Relaxed crystal structures

Li4TaAs3 (Ibca), relaxed in r2SCAN:
{"group": "Ibca", "cell": {"a": 6.19, "b": 12.049, "c": 17.453}, "sites": [["Ta", "8e", 0, 0.25, 0.081], ["Li", "8e", 0, 0.25, 0.27], ["Li", "8c", 0.0762, 0, 0.25], ["Li", "16f", 0.039, -0.0218, 0.0807], ["As", "8d", 0.25, 0.134, 0], ["As", "16f", 0.1861, 0.377, 0.1648]]}

LiYCu2As2 (P-3m1), no spin, relaxed in r2SCAN:
{"group": "P-3m1", "cell": {"a": 4.104, "c": 6.738}, "sites": [["Y", "1a", 0, 0, 0], ["Li", "1b", 0, 0, 0.5], ["Cu", "2d", "1/3", "2/3", 0.6652], ["As", "2d", "1/3", "2/3", 0.2597]]}

CuBe4As3 (Ibca), relaxed in r2SCAN:
{"group": "Ibca", "cell": {"a": 5.378, "b": 10.92, "c": 15.938}, "sites": [["Be", "8e", 0, 0.25, 0.0849], ["Cu", "8e", 0, 0.25, 0.2498], ["Be", "8c", -0.0071, 0, 0.25], ["Be", "16f", -0.0046, -0.0082, 0.0792], ["As", "8d", 0.25, 0.1291, 0], ["As", "16f", 0.2434, 0.3842, 0.1613]]}

LiCuAs2 (P21/c), relaxed in r2SCAN:
{"group": "P2_1/c", "cell": {"a": 5.59, "b": 5.448, "c": 10.884, "beta": 122.02}, "sites": [["Li", "4e", 0.2337, 0.4832, 0.3273], ["Cu", "4e", 0.1768, 0.637, -0.0086], ["As", "4e", 0.3573, 0.9966, 0.328], ["As", "4e", 0.2591, 0.1668, 0.0924]]}

LiZn4As3 (Ibca), relaxed in r2SCAN:
{"group": "Ibca", "cell": {"a": 5.912, "b": 11.777, "c": 17.649}, "sites": [["Zn", "8e", 0, 0.25, 0.0759], ["Zn", "8e", 0, 0.25, 0.2654], ["Li", "8c", 0.0255, 0, 0.25], ["Zn", "16f", 0.0025, -0.0196, 0.0864], ["As", "8d", 0.25, 0.1218, 0], ["As", "16f", 0.2244, 0.3697, 0.1647]]}

Li2SbAs (P21/c), relaxed in r2SCAN:
{"group": "P2_1/c", "cell": {"a": 5.975, "b": 5.434, "c": 11.778, "beta": 118.46}, "sites": [["Li", "4e", 0.2773, 0.4533, 0.372], ["Li", "4e", 0.1952, 0.6813, 0.0766], ["Sb", "4e", 0.2895, 0.9699, 0.3028], ["As", "4e", 0.2887, 0.1836, 0.0991]]}

Li2SbAs (P212121), relaxed in r2SCAN:
{"group": "P2_12_12_1", "cell": {"a": 6.135, "b": 6.334, "c": 8.747}, "sites": [["Li", "4a", 0.0352, 0.1486, 0.4668], ["Li", "4a", 0.1654, 0.2897, 0.8132], ["As", "4a", 0.1533, 0.542, 0.5682], ["Sb", "4a", 0.1538, 0.1034, 0.1474]]}

Li2SbAs (P212121), no spin, relaxed in r2SCAN:
{"group": "P2_12_12_1", "cell": {"a": 6.693, "b": 6.596, "c": 7.51}, "sites": [["Li", "4a", 0.0403, 0.1337, 0.4865], ["Li", "4a", 0.2781, 0.2311, 0.8088], ["Sb", "4a", 0.132, 0.5882, 0.6485], ["As", "4a", 0.1326, 0.0865, 0.1196]]}
